Relaxed structures: Fm-3m VN(100) on R-3m RbHoS2(10-14)

12 cells of VN(100) on 3 of RbHoS2(10-14), with [011] along [20-2-1]; the film is strained by +4.1% and +2.5% in the plane and −1.6% along its normal. The learned potential PET-MAD placed the film on the substrate, for up to three pairs of terminations. DFT then relaxed up to 6 Å on each side of the interface, with the rest of the substrate held and the rest of the film rigid, and the same atoms of each slab alone.

The interface (21 Ho, 72 N, 21 Rb, 42 S and 72 V atoms), relaxed in r2SCAN+rVV10:
228
Lattice="0 8.9111 0 -12.0674 0 0 0 0 44.8" pbc="T T F"
S -10.054 0.568 6.998
S -6.032 0.568 6.998
S -2.009 0.568 6.998
Rb -12.062 6.814 6.952
Rb -8.039 6.814 6.952
Rb -4.017 6.814 6.952
Ho -8.045 2.296 7.437
Ho -4.023 2.296 7.437
Ho 0 2.296 7.437
S -10.055 4.207 7.425
S -6.033 4.207 7.425
S -2.01 4.207 7.425
S -8.044 2.391 10.08
S -4.022 2.391 10.08
S 0 2.391 10.08
Ho -10.057 4.304 10.186
Ho -6.034 4.304 10.186
Ho -2.012 4.304 10.186
Rb -10.054 8.681 10.179
Rb -6.032 8.681 10.179
Rb -2.009 8.681 10.179
S -8.045 6.141 10.399
S -4.023 6.141 10.399
S 0 6.141 10.399
S -10.056 4.248 12.971
S -6.034 4.248 12.971
S -2.011 4.248 12.971
Rb -8.045 1.648 13.198
Rb -4.022 1.648 13.198
Rb 0 1.648 13.198
Ho -8.045 6.104 13.198
Ho -4.022 6.104 13.198
Ho 0 6.104 13.198
S -10.056 7.959 13.426
S -6.034 7.959 13.426
S -2.011 7.959 13.426
S -8.045 6.064 15.944
S -4.022 6.064 15.944
S 0 6.064 15.944
Rb -10.056 3.464 16.171
Rb -6.034 3.464 16.171
Rb -2.011 3.464 16.171
Ho -10.056 7.919 16.171
Ho -6.034 7.919 16.171
Ho -2.011 7.919 16.171
S -8.045 0.863 16.399
S -4.022 0.863 16.399
S 0 0.863 16.399
S -10.056 7.88 18.917
S -6.034 7.88 18.917
S -2.011 7.88 18.917
Ho -8.045 0.824 19.144
Ho -4.022 0.824 19.144
Ho 0 0.824 19.144
Rb -8.045 5.28 19.144
Rb -4.022 5.28 19.144
Rb 0 5.28 19.144
S -10.056 2.679 19.372
S -6.034 2.679 19.372
S -2.011 2.679 19.372
S -8.041 0.772 21.883
S -4.022 0.774 21.855
S -0.008 0.776 21.878
Rb -2.026 7.06 22.05
Ho -10.056 2.643 22.142
Ho -6.024 2.633 22.113
Ho -2.025 2.638 22.107
Rb -6.028 7.052 22.064
Rb -10.052 7.058 22.155
S -4.027 4.454 22.297
S -8.024 4.457 22.383
S -0.026 4.477 22.359
S -5.96 2.539 24.949
S -10.076 2.593 24.868
S -2.07 2.559 24.934
Rb -4.037 8.865 24.89
Rb -8.047 8.885 24.983
Rb -0.005 8.902 24.97
Ho -0.114 4.394 25.122
Ho -4.028 4.46 25.113
S -2.091 6.302 25.148
Ho -7.954 4.399 25.177
S -6.025 6.263 25.157
S -10.075 6.157 25.391
N -3.98 4.377 27.406
N -7.264 4.437 27.51
N -0.752 4.371 27.466
N -3.98 1.423 27.575
V -5.521 2.55 27.597
V -2.155 2.937 27.63
V -5.99 5.995 27.647
V -2.528 6.386 27.613
N -4.065 7.514 27.609
N -10.073 1.286 27.724
N -7.096 1.386 27.677
N -0.907 1.415 27.715
N -10.012 4.274 27.705
N -0.994 7.539 27.721
V -11.285 5.874 27.817
V -8.927 5.947 27.812
N -7.186 7.485 27.763
V -2.553 0.114 27.924
V -8.687 2.744 27.949
V -11.301 2.792 27.883
N -10.127 7.544 27.859
V -5.482 8.878 27.931
V -11.666 8.829 28.042
V -8.553 0.101 28.051
V -3.983 4.359 29.248
V -1.074 4.267 29.419
V -6.987 4.642 29.456
V -4.226 1.504 29.634
N -2.636 2.958 29.622
N -5.544 3.082 29.558
N -2.525 5.774 29.55
N -5.416 5.911 29.595
V -6.825 1.57 29.74
V -10.127 4.595 29.723
N -11.709 5.927 29.732
V -1.288 7.317 29.747
V -3.841 7.351 29.656
N -2.537 0.081 29.765
V -10.064 1.486 29.787
V -1.074 1.71 29.754
N -11.523 2.968 29.758
N -8.519 2.968 29.767
N -8.58 5.92 29.772
V -7.015 7.169 29.761
V -10.137 7.267 29.841
N -5.551 8.827 29.774
N -11.585 0.024 29.856
N -8.562 8.882 29.854
N -6.905 1.51 31.728
N -1.081 1.468 31.746
N -4.05 1.613 31.695
V -8.557 2.704 31.726
N -7.052 4.399 31.662
N -4.028 4.445 31.677
N -1.006 4.487 31.653
V -5.603 5.874 31.741
V -11.575 6.146 31.722
N -4.032 7.28 31.7
N -1.169 7.378 31.722
V -5.262 8.904 31.747
V -8.509 0.289 31.795
N -10.16 1.488 31.785
V -11.836 3.03 31.782
V -2.451 3.038 31.809
V -5.535 3.195 31.8
N -10.085 4.458 31.782
V -2.519 5.695 31.784
V -8.3 5.852 31.799
N -9.972 7.406 31.796
N -7.004 7.427 31.751
V -11.643 8.586 31.802
V -2.826 8.901 31.753
V -10.086 1.468 33.727
V -7.069 1.468 33.727
V -4.052 1.468 33.727
V -1.036 1.468 33.727
N -11.595 2.953 33.727
N -8.578 2.953 33.727
N -5.561 2.953 33.727
N -2.544 2.953 33.727
V -10.086 4.439 33.727
V -7.069 4.439 33.727
V -4.052 4.439 33.727
V -1.036 4.439 33.727
N -11.595 5.924 33.727
N -8.578 5.924 33.727
N -5.561 5.924 33.727
N -2.544 5.924 33.727
V -10.086 7.409 33.727
V -7.069 7.409 33.727
V -4.052 7.409 33.727
V -1.036 7.409 33.727
N -11.595 8.894 33.727
N -8.578 8.894 33.727
N -5.561 8.894 33.727
N -2.544 8.894 33.727
N -10.075 1.474 35.739
N -7.058 1.474 35.739
N -4.041 1.474 35.739
N -1.024 1.474 35.739
N -10.075 4.444 35.739
N -7.058 4.444 35.739
N -4.041 4.444 35.739
N -1.024 4.444 35.739
N -10.075 7.414 35.739
N -7.058 7.414 35.739
N -4.041 7.414 35.739
N -1.024 7.414 35.739
V -11.582 2.958 35.81
V -8.565 2.958 35.81
V -5.548 2.958 35.81
V -2.531 2.958 35.81
V -11.582 5.928 35.81
V -8.565 5.928 35.81
V -5.548 5.928 35.81
V -2.531 5.928 35.81
V -11.582 8.899 35.81
V -8.565 8.899 35.81
V -5.548 8.899 35.81
V -2.531 8.899 35.81
V -10.081 1.472 37.604
V -7.064 1.472 37.604
V -4.047 1.472 37.604
V -1.03 1.472 37.604
V -10.081 4.443 37.604
V -7.064 4.443 37.604
V -4.047 4.443 37.604
V -1.03 4.443 37.604
V -10.081 7.413 37.604
V -7.064 7.413 37.604
V -4.047 7.413 37.604
V -1.03 7.413 37.604
N -11.586 2.96 37.82
N -8.569 2.96 37.82
N -5.552 2.96 37.82
N -2.535 2.96 37.82
N -11.586 5.931 37.82
N -8.569 5.931 37.82
N -5.552 5.931 37.82
N -2.535 5.931 37.82
N -11.586 8.901 37.82
N -8.569 8.901 37.82
N -5.552 8.901 37.82
N -2.535 8.901 37.82

The strained slab of Fm-3m VN(100) alone (72 N and 72 V atoms), relaxed in r2SCAN+rVV10:
144
Lattice="0 8.9111 0 -12.0674 0 0 0 0 24" pbc="T T F"
N -10.486 1.463 6.834
N -7.517 1.781 6.833
N -1.444 4.235 6.824
N -1.299 1.249 6.908
N -10.557 4.329 6.916
N -4.384 4.572 6.937
N -7.304 4.797 6.877
N -1.096 7.25 6.854
N -10.098 7.513 6.928
N -4.55 1.714 6.988
N -4.06 7.406 7.007
N -7.186 7.735 6.969
V -0.084 2.75 7.112
V -9.242 2.905 7.11
V -6.112 3.217 7.134
V -12.04 5.578 7.125
V -8.488 6.346 7.136
V -2.45 8.618 7.147
V -11.61 8.807 7.142
V -8.871 0.218 7.166
V -6.052 0.451 7.211
V -3.211 3.114 7.159
V -2.684 5.909 7.173
V -5.582 6.033 7.174
V -7.348 1.618 8.937
V -1.169 4.434 8.873
V -7.277 4.794 8.926
V -1.32 7.443 8.927
N -2.833 0.056 9.033
V -1.343 1.359 8.992
V -10.285 1.573 8.954
N -11.909 2.881 8.996
N -2.751 2.942 9.007
N -8.867 3.073 8.976
N -5.956 3.147 9.029
V -10.5 4.379 8.957
N -2.762 5.879 9.04
N -11.824 5.979 8.989
N -8.885 5.996 8.986
N -5.694 6.063 9.035
V -7.288 7.42 9.044
V -10.241 7.529 9.028
N -11.823 8.894 9.026
N -8.777 0.09 9.053
N -5.804 0.115 9.051
V -4.409 1.726 9.084
V -4.311 4.342 9.086
V -4.087 7.463 9.11
V -9.121 0.056 11.04
V -5.835 0.352 11.034
N -1.243 1.43 11.026
N -4.171 1.507 11.05
N -10.365 1.624 10.995
N -7.424 1.586 11.007
V -5.769 2.799 11.036
N -10.368 4.475 10.997
N -7.276 4.48 10.984
N -1.35 4.495 10.967
V -6.021 5.991 11.032
V -2.834 6.204 11.013
N -10.336 7.316 11.029
N -1.191 7.415 11
N -7.379 7.5 11.043
V -11.971 3.015 11.082
V -2.554 2.984 11.087
V -8.78 3.242 11.083
N -4.295 4.478 11.059
V -11.933 5.739 11.069
V -8.776 5.9 11.06
N -4.436 7.485 11.057
V -2.768 8.665 11.089
V -11.568 8.895 11.07
N -11.851 0.04 13.018
N -8.835 0.04 13.018
N -5.818 0.04 13.018
N -2.801 0.04 13.018
V -10.343 1.525 13.018
V -7.326 1.525 13.018
V -4.309 1.525 13.018
V -1.292 1.525 13.018
N -11.851 3.01 13.018
N -8.835 3.01 13.018
N -5.818 3.01 13.018
N -2.801 3.01 13.018
V -10.343 4.496 13.018
V -7.326 4.496 13.018
V -4.309 4.496 13.018
V -1.292 4.496 13.018
N -11.851 5.981 13.018
N -8.835 5.981 13.018
N -5.818 5.981 13.018
N -2.801 5.981 13.018
V -10.343 7.466 13.018
V -7.326 7.466 13.018
V -4.309 7.466 13.018
V -1.292 7.466 13.018
N -10.332 1.531 15.031
N -7.315 1.531 15.031
N -4.298 1.531 15.031
N -1.281 1.531 15.031
N -10.332 4.501 15.031
N -7.315 4.501 15.031
N -4.298 4.501 15.031
N -1.281 4.501 15.031
N -10.332 7.471 15.031
N -7.315 7.471 15.031
N -4.298 7.471 15.031
N -1.281 7.471 15.031
V -11.839 0.045 15.102
V -8.822 0.045 15.102
V -5.805 0.045 15.102
V -2.788 0.045 15.102
V -11.839 3.015 15.102
V -8.822 3.015 15.102
V -5.805 3.015 15.102
V -2.788 3.015 15.102
V -11.839 5.985 15.102
V -8.822 5.985 15.102
V -5.805 5.985 15.102
V -2.788 5.985 15.102
V -10.338 1.529 16.895
V -7.321 1.529 16.895
V -4.304 1.529 16.895
V -1.287 1.529 16.895
V -10.338 4.5 16.895
V -7.321 4.5 16.895
V -4.304 4.5 16.895
V -1.287 4.5 16.895
V -10.338 7.47 16.895
V -7.321 7.47 16.895
V -4.304 7.47 16.895
V -1.287 7.47 16.895
N -11.842 0.047 17.112
N -8.825 0.047 17.112
N -5.809 0.047 17.112
N -2.792 0.047 17.112
N -11.842 3.017 17.112
N -8.825 3.017 17.112
N -5.809 3.017 17.112
N -2.792 3.017 17.112
N -11.842 5.987 17.112
N -8.825 5.987 17.112
N -5.809 5.987 17.112
N -2.792 5.987 17.112
